Relaxed structures: Fm-3m Au(100) on Pnma CaH2(001)

10 cells of Au(100) on 4 of CaH2(001), with [011] along [100]; the film is strained by +1.2% and −2.5% in the plane and +0.9% along its normal. The learned potential PET-MAD placed the film on the substrate, for up to three pairs of terminations. DFT then relaxed up to 6 Å on each side of the interface, with the rest of the substrate held and the rest of the film rigid, and the same atoms of each slab alone.

The interface (Au60Ca48H96), relaxed in r2SCAN+rVV10:
204
Lattice="0 5.8846 0 -14.1713 0 0 0 0 44.8" pbc="T T F"
H -11.517 3.159 6.784
H -7.974 3.159 6.784
H -4.431 3.159 6.784
H -0.889 3.159 6.784
H -13.289 0.756 7.242
H -9.746 0.756 7.242
H -6.203 0.756 7.242
H -2.66 0.756 7.242
Ca -13.285 4.405 7.271
Ca -9.742 4.405 7.271
Ca -6.199 4.405 7.271
Ca -2.656 4.405 7.271
H -11.514 5.096 8.403
H -7.971 5.096 8.403
H -4.429 5.096 8.403
H -0.886 5.096 8.403
Ca -11.516 1.442 8.511
Ca -7.973 1.442 8.511
Ca -4.43 1.442 8.511
Ca -0.887 1.442 8.511
H -13.288 3.072 9.11
H -9.745 3.072 9.11
H -6.203 3.072 9.11
H -2.66 3.072 9.11
H -13.284 0.136 10.022
H -9.742 0.136 10.022
H -6.199 0.136 10.022
H -2.656 0.136 10.022
Ca -11.514 4.358 10.478
Ca -7.972 4.358 10.478
Ca -4.429 4.358 10.478
Ca -0.886 4.358 10.478
H -11.514 2.085 10.719
H -7.971 2.085 10.719
H -4.428 2.085 10.719
H -0.886 2.085 10.719
H -13.286 3.787 11.673
H -9.743 3.787 11.673
H -6.2 3.787 11.673
H -2.657 3.787 11.673
Ca -13.286 1.533 11.945
Ca -9.743 1.533 11.945
Ca -6.2 1.533 11.945
Ca -2.657 1.533 11.945
H -11.514 5.726 12.375
H -7.971 5.726 12.375
H -4.428 5.726 12.375
H -0.886 5.726 12.375
H -11.514 2.784 13.379
H -7.971 2.784 13.379
H -4.428 2.784 13.379
H -0.886 2.784 13.379
Ca -13.286 4.475 13.809
Ca -9.743 4.475 13.809
Ca -6.2 4.475 13.809
Ca -2.657 4.475 13.809
H -13.286 0.845 14.081
H -9.743 0.845 14.081
H -6.2 0.845 14.081
H -2.657 0.845 14.081
H -11.514 5.04 15.055
H -7.971 5.04 15.055
H -4.428 5.04 15.055
H -0.886 5.04 15.055
Ca -11.514 1.41 15.327
Ca -7.971 1.41 15.327
Ca -4.428 1.41 15.327
Ca -0.886 1.41 15.327
H -13.286 3.101 15.756
H -9.743 3.101 15.756
H -6.2 3.101 15.756
H -2.657 3.101 15.756
H -13.286 0.158 16.761
H -9.743 0.158 16.761
H -6.2 0.158 16.761
H -2.657 0.158 16.761
Ca -11.514 4.352 17.19
Ca -7.971 4.352 17.19
Ca -4.428 4.352 17.19
Ca -0.886 4.352 17.19
H -11.514 2.097 17.462
H -7.971 2.097 17.462
H -4.428 2.097 17.462
H -0.886 2.097 17.462
H -13.286 3.787 18.436
H -9.743 3.787 18.436
H -6.2 3.787 18.436
H -2.657 3.787 18.436
Ca -13.286 1.533 18.709
Ca -9.743 1.533 18.709
Ca -6.2 1.533 18.709
Ca -2.657 1.533 18.709
H -11.514 5.726 19.138
H -7.971 5.726 19.138
H -4.428 5.726 19.138
H -0.886 5.726 19.138
H -11.514 2.784 20.142
H -7.971 2.784 20.142
H -4.428 2.784 20.142
H -0.886 2.784 20.142
Ca -13.286 4.475 20.572
Ca -9.743 4.475 20.572
Ca -6.2 4.475 20.572
Ca -2.657 4.475 20.572
H -9.752 0.841 20.822
H -6.2 0.834 20.802
H -2.648 0.841 20.822
H -13.286 0.846 20.866
H -11.524 5.027 21.846
H -7.978 5.034 21.785
H -4.423 5.034 21.785
H -0.876 5.027 21.846
Ca -7.958 1.413 22.023
Ca -4.441 1.413 22.023
Ca -11.495 1.409 22.076
Ca -0.905 1.409 22.076
H -6.2 3.077 22.444
H -9.781 3.062 22.511
H -2.619 3.062 22.509
H -13.286 3.091 22.588
H -9.736 0.196 23.445
H -6.2 0.219 23.412
H -2.664 0.196 23.445
H -13.286 5.876 23.632
Ca -7.952 4.405 23.933
Ca -4.449 4.404 23.932
Ca -11.475 4.343 24.014
Ca -0.926 4.343 24.014
H -7.935 2.169 24.089
H -4.465 2.168 24.089
H -11.566 2.099 24.241
H -0.835 2.099 24.241
H -6.201 3.828 25.02
H -9.706 3.802 25.07
H -2.695 3.801 25.066
Ca -9.637 1.646 25.276
Ca -2.763 1.646 25.277
Ca -6.2 1.676 25.285
Ca -13.286 1.355 25.418
H -7.864 0.103 25.738
H -4.536 0.102 25.737
H -13.285 3.695 25.751
H -11.213 0.053 25.892
H -1.186 0.051 25.889
Au -7.731 0.066 27.452
Au -4.668 0.063 27.451
Au -13.283 3.428 27.523
Au -10.63 0.08 27.569
Au -1.769 0.069 27.566
Au -7.633 3.065 27.634
Au -4.762 3.062 27.634
Au -10.461 3.101 27.741
Au -1.933 3.092 27.743
Au -13.287 0.388 28.063
Au -9.016 1.575 29.64
Au -6.2 1.558 29.589
Au -3.384 1.572 29.641
Au -6.199 4.627 29.592
Au -9.02 4.637 29.671
Au -3.377 4.634 29.669
Au -11.817 1.786 29.839
Au -0.583 1.781 29.843
Au -11.85 4.622 29.819
Au -0.548 4.618 29.818
Au -7.584 3.131 31.697
Au -4.815 3.13 31.697
Au -13.285 0.248 31.811
Au -10.425 0.225 31.797
Au -7.599 0.199 31.763
Au -4.8 0.198 31.763
Au -1.975 0.222 31.798
Au -13.285 3.187 31.848
Au -10.373 3.171 31.806
Au -2.027 3.17 31.806
Au -11.869 1.694 33.842
Au -9.034 1.694 33.842
Au -6.2 1.694 33.842
Au -3.366 1.694 33.842
Au -0.532 1.694 33.842
Au -11.869 4.636 33.842
Au -9.034 4.636 33.842
Au -6.2 4.636 33.842
Au -3.366 4.636 33.842
Au -0.532 4.636 33.842
Au -13.289 0.216 35.931
Au -10.455 0.216 35.931
Au -7.621 0.216 35.931
Au -4.786 0.216 35.931
Au -1.952 0.216 35.931
Au -13.289 3.158 35.931
Au -10.455 3.158 35.931
Au -7.621 3.158 35.931
Au -4.786 3.158 35.931
Au -1.952 3.158 35.931
Au -11.87 1.688 37.996
Au -9.036 1.688 37.996
Au -6.202 1.688 37.996
Au -3.367 1.688 37.996
Au -0.533 1.688 37.996
Au -11.87 4.631 37.996
Au -9.036 4.631 37.996
Au -6.202 4.631 37.996
Au -3.367 4.631 37.996
Au -0.533 4.631 37.996

The strained slab of Fm-3m Au(100) alone (Au60), relaxed in r2SCAN+rVV10:
60
Lattice="0 5.8846 0 -14.1713 0 0 0 0 24" pbc="T T F"
Au -13.283 0.223 6.893
Au -10.449 0.223 6.893
Au -7.615 0.22 6.893
Au -4.78 0.22 6.893
Au -1.946 0.222 6.893
Au -13.283 3.166 6.893
Au -10.449 3.166 6.893
Au -7.615 3.163 6.893
Au -4.781 3.163 6.893
Au -1.946 3.164 6.893
Au -11.868 1.695 8.927
Au -9.034 1.693 8.927
Au -6.2 1.692 8.927
Au -3.366 1.693 8.927
Au -0.531 1.694 8.927
Au -11.868 4.637 8.928
Au -9.034 4.636 8.927
Au -6.2 4.634 8.928
Au -3.366 4.635 8.928
Au -0.531 4.636 8.927
Au -13.289 0.224 10.981
Au -10.454 0.225 10.981
Au -7.62 0.222 10.981
Au -4.786 0.223 10.981
Au -1.952 0.223 10.981
Au -13.289 3.166 10.981
Au -10.455 3.167 10.981
Au -7.62 3.164 10.981
Au -4.786 3.165 10.981
Au -1.952 3.165 10.981
Au -11.875 1.694 13.04
Au -9.041 1.694 13.04
Au -6.206 1.694 13.04
Au -3.372 1.694 13.04
Au -0.538 1.694 13.04
Au -11.875 4.637 13.04
Au -9.041 4.637 13.04
Au -6.206 4.637 13.04
Au -3.372 4.637 13.04
Au -0.538 4.637 13.04
Au -13.295 0.216 15.13
Au -10.461 0.216 15.13
Au -7.627 0.216 15.13
Au -4.793 0.216 15.13
Au -1.958 0.216 15.13
Au -13.295 3.159 15.13
Au -10.461 3.159 15.13
Au -7.627 3.159 15.13
Au -4.793 3.159 15.13
Au -1.958 3.159 15.13
Au -11.876 1.689 17.195
Au -9.042 1.689 17.195
Au -6.208 1.689 17.195
Au -3.374 1.689 17.195
Au -0.539 1.689 17.195
Au -11.876 4.631 17.195
Au -9.042 4.631 17.195
Au -6.208 4.631 17.195
Au -3.374 4.631 17.195
Au -0.539 4.631 17.195
